Relaxed structures: Hg0.25Zn0.75S/ZnS0.875Se0.125 on ZnS0.9375Se0.0625(001)

Each layer is strained to the substrate's lattice, and an alloy is one quasirandom cell.

Bulk Hg0.25Zn0.75S, strained in its (001) plane (4 Hg, 16 S and 12 Zn atoms), relaxed in r2SCAN+rVV10:
32
Lattice="7.6212 0 0 0 7.6212 0 0 0 11.2916" pbc="T T T"
Zn 3.881 3.841 0.668
Zn 7.551 3.84 0.668
Zn 3.889 7.591 0.662
Hg 7.53 7.571 0.669
S 1.901 3.821 1.865
S 2.029 0 1.994
S 5.719 3.828 2.146
S 5.588 7.617 2.273
Zn 5.695 1.938 3.561
Hg 1.904 1.955 3.585
Hg 1.909 5.678 3.599
Zn 5.697 5.692 3.554
S 7.479 5.715 5.039
S 3.929 1.915 5.083
S 7.491 1.912 5.064
S 3.947 5.705 5.061
Zn 3.853 3.821 6.387
Zn 7.555 3.827 6.394
Zn 3.869 7.608 6.388
Zn 7.568 7.611 6.39
S 1.907 3.922 7.626
S 1.912 7.5 7.647
S 5.715 0.004 7.816
S 5.692 3.811 7.79
Zn 5.697 1.923 9.129
Zn 1.94 5.694 9.135
Zn 5.695 5.704 9.136
Hg 1.963 1.905 9.157
S 7.618 5.588 10.419
S 7.494 2.024 10.547
S 3.835 5.718 10.543
S 3.972 1.903 10.673

Bulk ZnS0.875Se0.125, strained in its (001) plane (ZnS0.875Se0.125), relaxed in r2SCAN+rVV10:
{"group": "C2", "cell": {"a": 10.778, "b": 10.778, "c": 10.844, "beta": 90.0}, "sites": [["S", "4c", 0.1237, 0.1247, 0.1266], ["S", "4c", 0.1237, 0.1253, 0.6233], ["S", "4c", 0.1246, 0.3737, 0.3766], ["S", "4c", 0.1247, 0.8765, 0.8736], ["S", "4c", 0.1253, 0.8763, 0.3766], ["S", "4c", 0.1254, 0.3735, 0.873], ["S", "4c", 0.1264, 0.6247, 0.6234], ["Se", "4c", 0.1262, 0.6254, 0.1265], ["Zn", "2a", 0, 0.0004, 0], ["Zn", "2a", 0, 0.4919, 0], ["Zn", "2b", 0, 0.0008, 0.5], ["Zn", "2b", 0, 0.5, 0.5], ["Zn", "4c", 0.0003, 0.2494, 0.7487], ["Zn", "4c", 0.004, 0.7539, 0.7447], ["Zn", "4c", 0.2459, 0.9966, 0.7436], ["Zn", "4c", 0.2461, 0.2538, 0.0052], ["Zn", "4c", 0.2496, 0.2496, 0.5009], ["Zn", "4c", 0.2498, 0.0001, 0.2502]]}

A superlattice of the two layers (7 Hg, 45 S, 3 Se and 41 Zn atoms), relaxed in r2SCAN:
96
Lattice="7.6212 0 0 0 7.6212 0 0 0 33.1965" pbc="T T T"
Zn 3.855 0.006 0.678
Zn 3.865 3.808 0.668
Zn 7.561 3.812 0.677
Hg 7.549 7.606 0.709
S 1.901 3.817 1.886
S 2.03 0.005 2.042
S 5.714 3.801 2.129
S 5.576 0.011 2.26
Zn 5.69 5.687 3.52
Zn 5.689 1.934 3.568
Hg 1.897 1.967 3.609
Hg 1.905 5.668 3.614
S 3.955 5.703 5.048
S 7.462 5.712 5.022
S 3.929 1.914 5.086
S 7.48 1.911 5.066
Zn 3.85 3.825 6.376
Zn 7.548 3.83 6.381
Zn 3.864 7.603 6.375
Zn 7.558 7.604 6.375
S 1.901 3.92 7.606
S 1.904 7.496 7.626
S 5.71 0.001 7.799
S 5.688 3.81 7.772
Hg 1.954 1.9 9.135
Zn 5.695 1.922 9.101
Zn 1.935 5.692 9.109
Zn 5.692 5.701 9.109
S 7.612 5.585 10.389
S 7.486 2.022 10.524
S 3.833 5.715 10.507
S 3.97 1.903 10.64
Zn 3.884 3.842 11.92
Zn 7.542 3.841 11.928
Zn 3.894 7.587 11.908
Hg 7.497 7.564 11.927
S 1.901 3.83 13.107
S 2.02 7.617 13.21
S 5.713 3.84 13.41
S 5.571 7.605 13.542
Hg 1.911 1.944 14.789
Zn 5.688 1.941 14.804
Hg 1.927 5.696 14.822
Zn 5.693 5.69 14.849
S 3.914 1.915 16.314
S 7.506 1.907 16.271
S 3.918 5.712 16.343
S 7.515 5.726 16.293
Zn 7.589 0.013 17.63
Zn 0.02 3.81 17.595
Zn 3.786 3.804 17.633
Zn 3.844 0.012 17.653
S 1.901 0.004 18.945
S 5.722 0.005 19.026
S 1.896 3.812 18.965
Se 5.725 3.813 19.05
Zn 1.909 1.901 20.308
Zn 1.904 5.725 20.31
Zn 5.715 1.843 20.422
Zn 5.721 5.785 20.425
S 0.03 1.898 21.682
S 3.785 1.899 21.697
S 0.03 5.725 21.701
S 3.786 5.726 21.698
Zn 0.013 0.012 23.022
Zn 3.804 0.001 23.036
Zn 0.009 3.799 23.013
Zn 3.811 3.812 23.029
S 5.73 0.013 24.35
S 1.898 0.013 24.352
S 1.9 3.798 24.361
S 5.73 3.797 24.357
Zn 1.845 5.726 25.648
Zn 1.901 1.894 25.701
Zn 5.728 1.901 25.725
Zn 5.785 5.719 25.67
S 3.801 1.875 27.037
Se 3.803 5.742 27.043
S 0.018 1.889 27.061
S 0.018 5.733 27.064
Zn 0.021 0.003 28.44
Zn 3.739 3.746 28.376
Zn 0.078 3.809 28.372
Zn 3.803 0.06 28.489
Se 5.709 3.8 29.733
S 1.904 0.009 29.828
S 5.731 0.008 29.78
S 1.921 3.802 29.785
Zn 1.943 5.7 31.148
Zn 5.692 5.753 31.135
Zn 1.931 1.924 31.162
Zn 5.711 1.865 31.153
S 7.615 2.012 32.427
S 7.611 5.601 32.404
S 3.839 1.898 32.522
S 3.839 5.727 32.525
